Relaxed structures: Na2Ga2GeSe6

One point defect at a time was put into Na2Ga2GeSe6: Na vacancy; Se-on-Ge antisite. The perfect cell has 44 atoms. Its lattice was held, and the atoms relaxed.

Na2Ga2GeSe6 (Fdd2), relaxed in HSE06:
{"group": "Fdd2", "cell": {"a": 13.186, "b": 23.96, "c": 7.729}, "sites": [["Ga", "16b", 0.1092, 0.3828, 0.9666], ["Ge", "8a", 0, 0, 0.7477], ["Na", "16b", 0.0857, 0.2945, 0.5034], ["Se", "16b", 0.0481, 0.0755, 0.9241], ["Se", "16b", 0.0661, 0.1389, 0.4323], ["Se", "16b", 0.1082, 0.2268, 0.825]]}

A neutral Na vacancy in Na2Ga2GeSe6 (Fdd2), 44-atom cell, spin-polarized, relaxed in HSE06:
43
Lattice="0 0 -7.729 -6.5932 0 3.8645 0 23.9601 0" pbc="T T T"
Se -2.329 3.554 -6.099
Ga -2.041 8.716 -6.019
Na -2.097 22.772 -5.938
Ge -0.141 11.908 -5.757
Se -1.699 6.392 -5.138
Se -0.703 20.651 -4.601
Se -0.817 10.093 -4.394
Ga -5.284 9.08 -3.98
Na -5.364 18.973 -4.003
Ga -1.317 3.081 -3.917
Na -1.024 16.633 -3.899
Ge -3.461 5.953 -3.587
Se -1.705 0.703 -3.513
Se -4.854 11.351 -3.199
Se -4.025 21.261 -2.701
Se -2.459 14.497 -2.464
Ga -1.715 20.746 -2.417
Se -4.022 7.841 -2.308
Se -2.505 4.288 -2.201
Ga -4.759 15.064 -2.223
Na -4.165 1.527 -1.934
Na -2.303 10.848 -1.82
Se -1.334 18.485 -1.554
Se -5.11 17.37 -1.475
Se -0.511 22.165 -0.846
Se -6.015 13.74 -0.577
Ga -4.99 21.205 -0.498
Se -1 8.605 -0.435
Se -5.597 3.61 -0.349
Ga -1.487 14.714 -0.269
Ge -3.209 17.976 -0.19
Na -5.577 6.723 0.252
Se -4.566 23.49 0.318
Se -1.997 12.507 0.643
Se -3.819 19.828 1.139
Se -2.648 16.211 1.259
Se -4.367 9.183 1.51
Ge -6.434 0.029 1.687
Ga -4.782 3.453 1.902
Na -4.611 12.764 1.958
Se -5.489 5.395 3.108
Se -5.832 1.71 3.221
Se -5.751 15.15 3.308

A neutral Na vacancy in Na2Ga2GeSe6 (Fdd2), 44-atom cell, spin-polarized, relaxed in PBEsol:
43
Lattice="0 0 -7.5922 -6.5825 0 3.7961 0 23.565 0" pbc="T T T"
Se -2.349 3.398 -6.015
Ga -1.995 8.546 -6.005
Na -2.095 22.38 -5.793
Ge -0.109 11.687 -5.677
Se -1.663 6.233 -5.143
Se -0.7 20.244 -4.493
Se -0.719 9.817 -4.345
Ga -5.213 8.955 -3.99
Na -5.39 18.687 -3.903
Ga -1.322 3.003 -3.834
Na -1.083 16.408 -3.84
Ge -3.404 5.864 -3.531
Se -1.737 0.636 -3.416
Se -4.799 11.229 -3.214
Se -4.022 20.967 -2.629
Se -2.499 14.236 -2.47
Se -3.926 7.797 -2.285
Ga -1.735 20.387 -2.318
Ga -4.786 14.838 -2.187
Se -2.452 4.233 -2.092
Na -4.169 1.469 -1.904
Na -2.256 10.648 -1.89
Se -1.357 18.133 -1.463
Se -5.152 17.123 -1.408
Se -0.488 21.732 -0.725
Se -0.922 8.416 -0.546
Se -6.074 13.552 -0.55
Se -5.598 3.544 -0.386
Ga -4.993 20.859 -0.427
Ga -1.505 14.458 -0.281
Ge -3.245 17.662 -0.099
Na -5.559 6.625 0.19
Se -4.566 23.132 0.379
Se -1.983 12.232 0.577
Se -3.796 19.537 1.232
Se -2.733 15.837 1.304
Se -4.301 9.079 1.363
Ge -6.451 0.023 1.747
Ga -4.781 3.392 1.867
Na -4.548 12.704 1.875
Se -5.475 5.347 3.07
Se -5.943 1.768 3.244
Se -5.788 15.011 3.214

A neutral Na vacancy in Na2Ga2GeSe6 (Fdd2), 44-atom cell, spin-polarized, relaxed in r2SCAN:
43
Lattice="0 0 -7.6376 -6.622 0 3.8188 0 23.8691 0" pbc="T T T"
Se -2.371 3.471 -6.045
Ga -2.041 8.686 -5.958
Na -2.123 22.673 -5.864
Ge -0.148 11.871 -5.664
Se -1.7 6.38 -5.083
Se -0.666 20.565 -4.58
Se -0.821 10.044 -4.312
Na -5.394 18.924 -3.976
Ga -1.335 3.054 -3.87
Ga -5.295 9.06 -3.939
Na -1.007 16.538 -3.862
Se -1.718 0.68 -3.461
Ge -3.462 5.935 -3.521
Se -4.88 11.323 -3.146
Se -4.004 21.2 -2.704
Se -2.503 14.427 -2.467
Ga -1.704 20.655 -2.409
Se -4.034 7.833 -2.254
Ga -4.794 15.021 -2.216
Se -2.489 4.275 -2.137
Na -4.168 1.544 -1.907
Na -2.333 10.795 -1.797
Se -5.131 17.322 -1.465
Se -1.339 18.397 -1.547
Se -0.507 22.048 -0.81
Se -0.975 8.569 -0.454
Se -6.046 13.717 -0.547
Ga -4.989 21.141 -0.51
Se -5.649 3.598 -0.362
Ga -1.51 14.654 -0.281
Ge -3.22 17.911 -0.178
Na -5.62 6.704 0.255
Se -4.587 23.42 0.319
Se -2.011 12.455 0.644
Se -3.82 19.777 1.139
Se -2.672 16.134 1.263
Se -4.361 9.171 1.466
Ge -6.465 0.019 1.693
Ga -4.815 3.426 1.881
Na -4.636 12.701 1.921
Se -5.501 5.372 3.096
Se -5.891 1.714 3.222
Se -5.808 15.1 3.234

A neutral Se-on-Ge antisite in Na2Ga2GeSe6 (Fdd2), 44-atom cell, relaxed in HSE06:
{"group": "C2", "cell": {"a": 13.186, "b": 7.729, "c": 23.96, "beta": 90.0}, "sites": [["Ga", "4c", 0.096, 0.9841, 0.6164], ["Ga", "4c", 0.1191, 0.6938, 0.864], ["Ga", "4c", 0.1392, 0.4504, 0.1142], ["Ga", "4c", 0.1557, 0.2321, 0.3708], ["Ge", "2b", 0, 0.2765, 0.5], ["Ge", "4c", 0.2263, 0.9944, 0.7511], ["Na", "4c", 0.0611, 0.5137, 0.6961], ["Na", "4c", 0.1158, 0.9895, 0.2203], ["Na", "4c", 0.1557, 0.2636, 0.9476], ["Na", "4c", 0.1624, 0.7719, 0.4682], ["Se", "2a", 0, 0.6946, 0], ["Se", "4c", 0.033, 0.896, 0.9276], ["Se", "4c", 0.0365, 0.4178, 0.8612], ["Se", "4c", 0.0597, 0.4461, 0.4251], ["Se", "4c", 0.0812, 0.9464, 0.3671], ["Se", "4c", 0.0839, 0.8184, 0.7719], ["Se", "4c", 0.1294, 0.33, 0.2756], ["Se", "4c", 0.1395, 0.1058, 0.5259], ["Se", "4c", 0.1697, 0.6996, 0.6051], ["Se", "4c", 0.18, 0.5543, 0.0231], ["Se", "4c", 0.1832, 0.1824, 0.6778], ["Se", "4c", 0.2042, 0.159, 0.1213], ["Se", "4c", 0.2239, 0.6659, 0.1735]]}

A neutral Se-on-Ge antisite in Na2Ga2GeSe6 (Fdd2), 44-atom cell, relaxed in PBEsol:
{"group": "C2", "cell": {"a": 13.165, "b": 7.592, "c": 23.565, "beta": 90.0}, "sites": [["Ga", "4c", 0.1046, 0.9762, 0.6159], ["Ga", "4c", 0.126, 0.4542, 0.1156], ["Ga", "4c", 0.1277, 0.7043, 0.8633], ["Ga", "4c", 0.1469, 0.2256, 0.3687], ["Ge", "2b", 0, 0.27, 0.5], ["Ge", "4c", 0.2386, 0.0026, 0.75], ["Na", "4c", 0.0749, 0.5042, 0.6992], ["Na", "4c", 0.102, 0.9916, 0.2143], ["Na", "4c", 0.159, 0.2487, 0.9463], ["Na", "4c", 0.1627, 0.7612, 0.4611], ["Se", "2a", 0, 0.73, 0], ["Se", "4c", 0.0351, 0.9231, 0.9188], ["Se", "4c", 0.0474, 0.4201, 0.8562], ["Se", "4c", 0.0495, 0.444, 0.4218], ["Se", "4c", 0.0707, 0.9365, 0.3619], ["Se", "4c", 0.0951, 0.8231, 0.7688], ["Se", "4c", 0.1172, 0.3292, 0.2728], ["Se", "4c", 0.1417, 0.0929, 0.5222], ["Se", "4c", 0.1648, 0.5527, 0.021], ["Se", "4c", 0.1796, 0.6874, 0.6052], ["Se", "4c", 0.1977, 0.1612, 0.1155], ["Se", "4c", 0.1997, 0.1861, 0.6723], ["Se", "4c", 0.2166, 0.6763, 0.1714]]}

A neutral Se-on-Ge antisite in Na2Ga2GeSe6 (Fdd2), 44-atom cell, relaxed in r2SCAN:
{"group": "C2", "cell": {"a": 13.244, "b": 7.638, "c": 23.869, "beta": 90.0}, "sites": [["Ga", "4c", 0.0975, 0.9862, 0.6162], ["Ga", "4c", 0.1184, 0.6916, 0.8631], ["Ga", "4c", 0.1378, 0.4447, 0.1142], ["Ga", "4c", 0.1548, 0.2336, 0.3706], ["Ge", "2b", 0, 0.2837, 0.5], ["Ge", "4c", 0.2265, 0.9979, 0.7514], ["Na", "4c", 0.06, 0.5149, 0.6947], ["Na", "4c", 0.1157, 0.9869, 0.2211], ["Na", "4c", 0.1566, 0.2503, 0.945], ["Na", "4c", 0.1623, 0.7749, 0.469], ["Se", "2a", 0, 0.7018, 0], ["Se", "4c", 0.0323, 0.902, 0.9247], ["Se", "4c", 0.0359, 0.4125, 0.8595], ["Se", "4c", 0.0598, 0.4532, 0.4243], ["Se", "4c", 0.0787, 0.9458, 0.367], ["Se", "4c", 0.0842, 0.8191, 0.7709], ["Se", "4c", 0.1291, 0.3321, 0.2752], ["Se", "4c", 0.1396, 0.1119, 0.5258], ["Se", "4c", 0.1721, 0.6992, 0.6044], ["Se", "4c", 0.1767, 0.5437, 0.0218], ["Se", "4c", 0.1847, 0.188, 0.6775], ["Se", "4c", 0.2062, 0.1525, 0.1214], ["Se", "4c", 0.2229, 0.6672, 0.172]]}
